Relaxed surfaces of Co2VGa (Fm-3m)

Miller indices refer to the conventional cell with roughly a = 5.8 Å. A slab's termination, or an adsorbate's site, needn't be the most stable one. Unless it was free, the lattice is the bulk crystal's, which may come from another functional.

A (110) slab (10 Co, 5 Ga and 5 V atoms, net moment 5.2 μB), relaxed in RPBE:
20
Lattice="4.1084 0 0 0 5.8102 0 0 0 22.7768" pbc="T T F"
Ga 0 2.905 7.08
V 0 0 7.369
Co 2.054 1.455 7.427
Co 2.054 4.355 7.427
Co 0 1.454 9.315
V 2.054 2.905 9.272
Co 0 4.356 9.315
Ga 2.054 0 9.39
V 0 0 11.388
Co 2.054 1.466 11.388
Ga 0 2.905 11.388
Co 2.054 4.345 11.388
Ga 2.054 0 13.387
Co 0 1.454 13.462
V 2.054 2.905 13.505
Co 0 4.356 13.462
Co 2.054 1.455 15.35
Co 2.054 4.355 15.35
V 0 0 15.408
Ga 0 2.905 15.697

A (110) slab with OH added as an adsorbate (20 Co, 10 Ga, 1 H, 1 O and 10 V atoms, net moment 10.8 μB), relaxed in RPBE with the first 24 atoms held:
42
Lattice="4.1084 5.8102 0 -4.1084 5.8102 0 0 0 22.7768" pbc="T T F"
Ga 0 2.905 5.83
Ga 0 8.715 5.83
V 0 0 6.119
V 0 5.81 6.119
Co -2.054 4.355 6.177
Co 2.054 4.355 6.177
Co -2.054 7.266 6.177
Co 2.054 7.266 6.177
V -2.054 2.905 8.022
V 2.054 2.905 8.022
Co 0 1.454 8.065
Co 0 4.356 8.065
Ga -2.054 5.81 8.14
Ga 2.054 5.81 8.14
Co 0 7.264 8.065
Co 0 10.166 8.065
V 0 0 10.138
Ga 0 2.905 10.138
Co -2.054 4.345 10.138
Co 2.054 4.345 10.138
V 0 5.81 10.138
Co -2.054 7.276 10.138
Co 2.054 7.276 10.138
Ga 0 8.715 10.138
Ga -2.098 5.81 12.141
Ga 2.094 5.81 12.141
Co -0.002 1.473 12.196
Co -0.001 4.388 12.186
Co -0.002 7.234 12.186
Co -0.002 10.141 12.192
V -2.056 2.907 12.253
V 2.052 2.907 12.252
Co -2.088 4.354 14.083
Co 2.076 4.355 14.084
V -0.006 5.822 14.127
Co -2.092 7.269 14.081
Co 2.083 7.268 14.081
Ga -0.004 2.957 14.371
Ga -0.003 8.665 14.375
V -0.003 0.026 14.493
O 4.079 5.787 16.296
H -0.051 0.747 16.887

A (110) slab with OH added as an adsorbate (20 Co, 10 Ga, 1 H, 1 O and 10 V atoms, net moment 11.2 μB), relaxed in RPBE with the first 24 atoms held:
42
Lattice="4.1084 5.8102 0 -4.1084 5.8102 0 0 0 22.7768" pbc="T T F"
Ga 0 2.905 5.83
Ga 0 8.715 5.83
V 0 0 6.119
V 0 5.81 6.119
Co -2.054 4.355 6.177
Co 2.054 4.355 6.177
Co -2.054 7.266 6.177
Co 2.054 7.266 6.177
V -2.054 2.905 8.022
V 2.054 2.905 8.022
Co 0 1.454 8.065
Co 0 4.356 8.065
Ga -2.054 5.81 8.14
Ga 2.054 5.81 8.14
Co 0 7.264 8.065
Co 0 10.166 8.065
V 0 0 10.138
Ga 0 2.905 10.138
Co -2.054 4.345 10.138
Co 2.054 4.345 10.138
V 0 5.81 10.138
Co -2.054 7.276 10.138
Co 2.054 7.276 10.138
Ga 0 8.715 10.138
Ga -2.054 5.81 12.144
Ga 2.054 5.81 12.138
Co 0.009 1.431 12.231
V 2.054 2.948 12.235
Co -0.008 4.38 12.231
Co -0.009 7.241 12.231
V 2.054 8.672 12.235
Co 0.008 10.19 12.231
Co -2.054 4.142 14.019
Co -2.054 7.479 14.02
Co 2.054 4.476 14.145
Co 2.054 7.145 14.145
V -3.992 5.81 14.236
V -0.116 5.81 14.236
Ga 0 2.905 14.412
Ga 0 8.716 14.412
O -2.054 5.809 15.35
H -2.054 5.81 16.325

A (110) slab with OH added as an adsorbate (20 Co, 10 Ga, 1 H, 1 O and 10 V atoms, net moment 8.7 μB), relaxed in RPBE with the first 24 atoms held:
42
Lattice="4.1084 5.8102 0 -4.1084 5.8102 0 0 0 22.7768" pbc="T T F"
Ga 0 2.905 5.83
Ga 0 8.715 5.83
V 0 0 6.119
V 0 5.81 6.119
Co -2.054 4.355 6.177
Co 2.054 4.355 6.177
Co -2.054 7.266 6.177
Co 2.054 7.266 6.177
V -2.054 2.905 8.022
V 2.054 2.905 8.022
Co 0 1.454 8.065
Co 0 4.356 8.065
Ga -2.054 5.81 8.14
Ga 2.054 5.81 8.14
Co 0 7.264 8.065
Co 0 10.166 8.065
V 0 0 10.138
Ga 0 2.905 10.138
Co -2.054 4.345 10.138
Co 2.054 4.345 10.138
V 0 5.81 10.138
Co -2.054 7.276 10.138
Co 2.054 7.276 10.138
Ga 0 8.715 10.138
Ga -2.035 5.817 12.149
Ga 2.037 5.818 12.123
Co 0.017 1.442 12.208
V -2.056 2.914 12.243
Co 0.003 4.36 12.215
Co -0.015 7.262 12.235
Co -0.005 10.204 12.169
V 2.048 2.911 12.279
Co -2.028 4.26 14.031
Co 2.031 4.391 14.094
V 4.056 5.817 14.146
Co 2.01 7.223 14.101
Co -2.09 7.206 14.162
V 0.068 5.82 14.287
Ga -0.007 8.797 14.336
Ga 0.011 2.869 14.409
O -1.139 6.165 15.755
H -0.817 6.759 16.456
